Relaxed structures: PbAl2SnO6

In PbAl2SnO6, every Sn atom was replaced by Zr or Hf. Each began in the structure of PbAl2SnO6, and the atoms and the lattice relaxed within its symmetry.

PbAl2SnO6 (Amm2), unstable to distortion according to a learned potential, relaxed in HSE06 (VASP):
{"group": "Amm2", "cell": {"a": 3.396, "b": 7.409, "c": 8.937}, "sites": [["Al", "4e", 0.5, 0.2312, 0.2246], ["O", "2b", 0.5, 0, 0.1497], ["O", "2b", 0.5, 0, 0.6876], ["O", "4d", 0, 0.243, 0.6567], ["O", "4e", 0.5, 0.1772, 0.4211], ["Pb", "2a", 0, 0, 0.9807], ["Sn", "2a", 0, 0, 0.5308]]}

PbAl2SnO6 (Amm2), unstable to distortion according to a learned potential, relaxed in PBEsol (VASP):
{"group": "Amm2", "cell": {"a": 3.439, "b": 7.396, "c": 8.866}, "sites": [["Al", "4e", 0.5, 0.2331, 0.2228], ["O", "2b", 0.5, 0, 0.1491], ["O", "2b", 0.5, 0, 0.691], ["O", "4d", 0, 0.2435, 0.6574], ["O", "4e", 0.5, 0.18, 0.4229], ["Pb", "2a", 0, 0, 0.9782], ["Sn", "2a", 0, 0, 0.5288]]}

PbAl2SnO6 (Amm2), unstable to distortion according to a learned potential, relaxed in r2SCAN+rVV10 (VASP):
{"group": "Amm2", "cell": {"a": 3.411, "b": 7.362, "c": 8.84}, "sites": [["Al", "4e", 0.5, 0.2324, 0.2231], ["O", "2b", 0.5, 0, 0.1499], ["O", "2b", 0.5, 0, 0.6906], ["O", "4d", 0, 0.2433, 0.6569], ["O", "4e", 0.5, 0.1795, 0.4226], ["Pb", "2a", 0, 0, 0.9779], ["Sn", "2a", 0, 0, 0.5297]]}

PbAl2SnO6 (Amm2), unstable to distortion according to a learned potential, relaxed in vdW-DF-cx (SIESTA):
{"group": "Amm2", "cell": {"a": 3.535, "b": 7.448, "c": 8.619}, "sites": [["Al", "4e", 0.5, 0.2323, 0.2173], ["O", "2b", 0.5, 0, 0.1455], ["O", "2b", 0.5, 0, 0.6991], ["O", "4d", 0, 0.243, 0.6636], ["O", "4e", 0.5, 0.183, 0.428], ["Pb", "2a", 0, 0, 0.9648], ["Sn", "2a", 0, 0, 0.5263]]}

PbAl2ZrO6 (Amm2), relaxed in PBEsol (VASP):
{"group": "Amm2", "cell": {"a": 3.415, "b": 7.375, "c": 8.869}, "sites": [["Al", "4e", 0.5, 0.2333, 0.2248], ["O", "2b", 0.5, 0, 0.1503], ["O", "2b", 0.5, 0, 0.6879], ["O", "4d", 0, 0.2397, 0.6584], ["O", "4e", 0.5, 0.1778, 0.4229], ["Pb", "2a", 0, 0, 0.977], ["Zr", "2a", 0, 0, 0.5261]]}

PbAl2ZrO6 (Amm2), relaxed in r2SCAN (VASP):
{"group": "Amm2", "cell": {"a": 3.413, "b": 7.386, "c": 8.928}, "sites": [["Al", "4e", 0.5, 0.2323, 0.225], ["O", "2b", 0.5, 0, 0.151], ["O", "2b", 0.5, 0, 0.6865], ["O", "4d", 0, 0.2402, 0.6593], ["O", "4e", 0.5, 0.1789, 0.4211], ["Pb", "2a", 0, 0, 0.9783], ["Zr", "2a", 0, 0, 0.5269]]}

PbAl2HfO6 (Amm2), relaxed in PBEsol (VASP):
{"group": "Amm2", "cell": {"a": 3.385, "b": 7.387, "c": 8.874}, "sites": [["Al", "4e", 0.5, 0.2324, 0.2256], ["Hf", "2a", 0, 0, 0.5283], ["O", "2b", 0.5, 0, 0.1504], ["O", "2b", 0.5, 0, 0.6871], ["O", "4d", 0, 0.2389, 0.6567], ["O", "4e", 0.5, 0.175, 0.4231], ["Pb", "2a", 0, 0, 0.9768]]}

PbAl2HfO6 (Amm2), relaxed in r2SCAN (VASP):
{"group": "Amm2", "cell": {"a": 3.381, "b": 7.397, "c": 8.923}, "sites": [["Al", "4e", 0.5, 0.2311, 0.2258], ["Hf", "2a", 0, 0, 0.5296], ["O", "2b", 0.5, 0, 0.1509], ["O", "2b", 0.5, 0, 0.6855], ["O", "4d", 0, 0.2393, 0.6577], ["O", "4e", 0.5, 0.176, 0.4214], ["Pb", "2a", 0, 0, 0.9777]]}

PbAl2HfO6 (Amm2), relaxed in r2SCAN+rVV10 (VASP):
{"group": "Amm2", "cell": {"a": 3.382, "b": 7.352, "c": 8.857}, "sites": [["Al", "4e", 0.5, 0.2319, 0.2252], ["Hf", "2a", 0, 0, 0.5286], ["O", "2b", 0.5, 0, 0.1507], ["O", "2b", 0.5, 0, 0.6873], ["O", "4d", 0, 0.2398, 0.6574], ["O", "4e", 0.5, 0.177, 0.4224], ["Pb", "2a", 0, 0, 0.9769]]}

PbAl2HfO6 (Amm2), relaxed in vdW-DF-cx (SIESTA):
{"group": "Amm2", "cell": {"a": 3.441, "b": 7.425, "c": 8.762}, "sites": [["Al", "4e", 0.5, 0.2307, 0.2234], ["Hf", "2a", 0, 0, 0.5276], ["O", "2b", 0.5, 0, 0.1486], ["O", "2b", 0.5, 0, 0.6905], ["O", "4d", 0, 0.2372, 0.6602], ["O", "4e", 0.5, 0.1767, 0.4262], ["Pb", "2a", 0, 0, 0.9671]]}
